Relaxed structures: Cmcm NbB(010) on P-6m2 WC(10-10)

4 cells of NbB(010) on 5 of WC(10-10), with [100] along [1-21-6]; the film is strained by +2.3% and −3.5% in the plane and +0.6% along its normal. The learned potential PET-MAD placed the film on the substrate, for up to three pairs of terminations. DFT then relaxed up to 6 Å on each side of the interface, with the rest of the substrate held and the rest of the film rigid, and the same atoms of each slab alone.

The interface (24 B, 25 C, 24 Nb and 25 W atoms), relaxed in r2SCAN+rVV10:
98
Lattice="-5.6658 2.9049 0 -2.8329 -5.8098 0 0 0 38.4" pbc="T T F"
W -5.668 -2.905 7.201
W -2.835 -2.905 7.201
W -5.668 0 7.201
W -2.835 0 7.201
W -0.002 0 7.201
C -4.253 -4.358 7.927
C -7.086 -1.453 7.927
C -4.253 -1.453 7.927
C -1.42 -1.453 7.927
C -4.253 1.452 7.927
W -2.834 -4.357 9.632
W -5.667 -1.452 9.632
W -2.834 -1.452 9.632
W -5.667 1.452 9.632
W -2.834 1.452 9.632
C -7.087 -2.905 10.488
C -4.254 -2.905 10.488
C -1.421 -2.905 10.488
C -4.254 0 10.488
C -1.421 0 10.488
W -5.666 -2.905 12.162
W -2.833 -2.905 12.162
W -5.666 0 12.162
W -2.833 0 12.162
W 0 0 12.162
C -4.249 -4.357 13.001
C -7.082 -1.452 13.001
C -4.249 -1.452 13.001
C -1.416 -1.452 13.001
C -4.249 1.452 13.001
W -2.833 -4.359 14.678
W -5.665 -1.453 14.68
W -2.832 -1.451 14.679
W -2.835 1.448 14.68
W -5.663 1.456 14.68
C -7.074 -2.891 15.515
C -4.268 -2.912 15.514
C -7.062 0.006 15.515
C -4.257 -0.014 15.515
C -1.416 0 15.535
W -2.833 -2.905 17.138
W -5.679 -2.908 17.226
W -5.652 0.002 17.225
W -2.834 0.012 17.204
W -5.662 2.892 17.204
C -4.249 1.452 17.833
C -4.271 -1.535 18.033
C -7.056 -1.369 18.035
C -4.166 -4.399 18.056
C -1.499 -1.413 18.06
Nb -2.812 -2.907 19.794
Nb -5.655 -1.459 19.845
Nb -1.405 -0.006 19.851
Nb -4.23 1.453 19.863
B -4.945 -3.61 20.783
B -7.799 -2.194 20.772
B -3.502 -0.718 20.771
B -6.352 0.698 20.782
B -4.235 -2.182 21.689
B -7.065 -0.731 21.691
B -2.803 0.731 21.693
B -5.664 2.166 21.692
Nb -3.524 -4.358 22.471
Nb -6.363 -2.9 22.47
Nb -2.11 -1.46 22.47
Nb -4.936 -0.013 22.469
Nb -4.232 -2.181 24.325
Nb -7.067 -0.732 24.325
Nb -2.815 0.723 24.322
Nb -5.652 2.173 24.323
B -3.525 -4.362 25.075
B -6.358 -2.91 25.075
B -2.108 -1.457 25.075
B -4.941 -0.005 25.075
B -2.817 -2.908 26.107
B -5.649 -1.456 26.107
B -1.4 -0.003 26.107
B -4.233 1.449 26.107
Nb -4.941 -3.635 26.865
Nb -7.774 -2.182 26.865
Nb -3.525 -0.73 26.865
Nb -6.358 0.723 26.865
Nb -2.816 -2.912 28.683
Nb -5.649 -1.459 28.683
Nb -1.399 -0.007 28.683
Nb -4.232 1.446 28.683
B -4.941 -3.637 29.439
B -7.774 -2.184 29.439
B -3.524 -0.732 29.439
B -6.357 0.721 29.439
B -4.234 -2.19 30.445
B -7.066 -0.737 30.445
B -2.817 0.715 30.445
B -5.65 2.168 30.445
Nb -3.526 -4.368 31.185
Nb -6.359 -2.916 31.185
Nb -2.109 -1.463 31.185
Nb -4.942 -0.011 31.185

The strained slab of Cmcm NbB(010) alone (24 B and 24 Nb atoms), relaxed in r2SCAN+rVV10:
48
Lattice="-5.6658 2.9049 0 -2.8329 -5.8098 0 0 0 25.6" pbc="T T F"
Nb -2.811 -2.91 7.147
Nb -5.643 -1.458 7.147
Nb -1.394 -0.005 7.147
Nb -4.227 1.447 7.147
B -4.935 -3.636 7.931
B -7.768 -2.184 7.931
B -3.519 -0.732 7.931
B -6.352 0.721 7.931
B -4.227 -2.184 8.879
B -7.06 -0.731 8.879
B -2.811 0.721 8.879
B -5.643 2.173 8.879
Nb -3.519 -4.362 9.672
Nb -6.352 -2.91 9.672
Nb -2.102 -1.458 9.672
Nb -4.935 -0.005 9.672
Nb -4.227 -2.184 11.536
Nb -7.06 -0.731 11.536
Nb -2.81 0.721 11.536
Nb -5.643 2.174 11.536
B -3.519 -4.363 12.284
B -6.351 -2.91 12.284
B -2.102 -1.458 12.284
B -4.935 -0.005 12.284
B -2.81 -2.909 13.317
B -5.643 -1.457 13.317
B -1.394 -0.004 13.317
B -4.227 1.448 13.317
Nb -4.935 -3.635 14.075
Nb -7.768 -2.183 14.075
Nb -3.519 -0.73 14.075
Nb -6.352 0.722 14.075
Nb -2.809 -2.912 15.893
Nb -5.642 -1.46 15.893
Nb -1.393 -0.008 15.893
Nb -4.226 1.445 15.893
B -4.935 -3.637 16.649
B -7.768 -2.185 16.649
B -3.518 -0.732 16.649
B -6.351 0.72 16.649
B -4.227 -2.191 17.655
B -7.06 -0.738 17.655
B -2.811 0.714 17.655
B -5.644 2.167 17.655
Nb -3.52 -4.369 18.395
Nb -6.352 -2.916 18.395
Nb -2.103 -1.464 18.395
Nb -4.936 -0.011 18.395
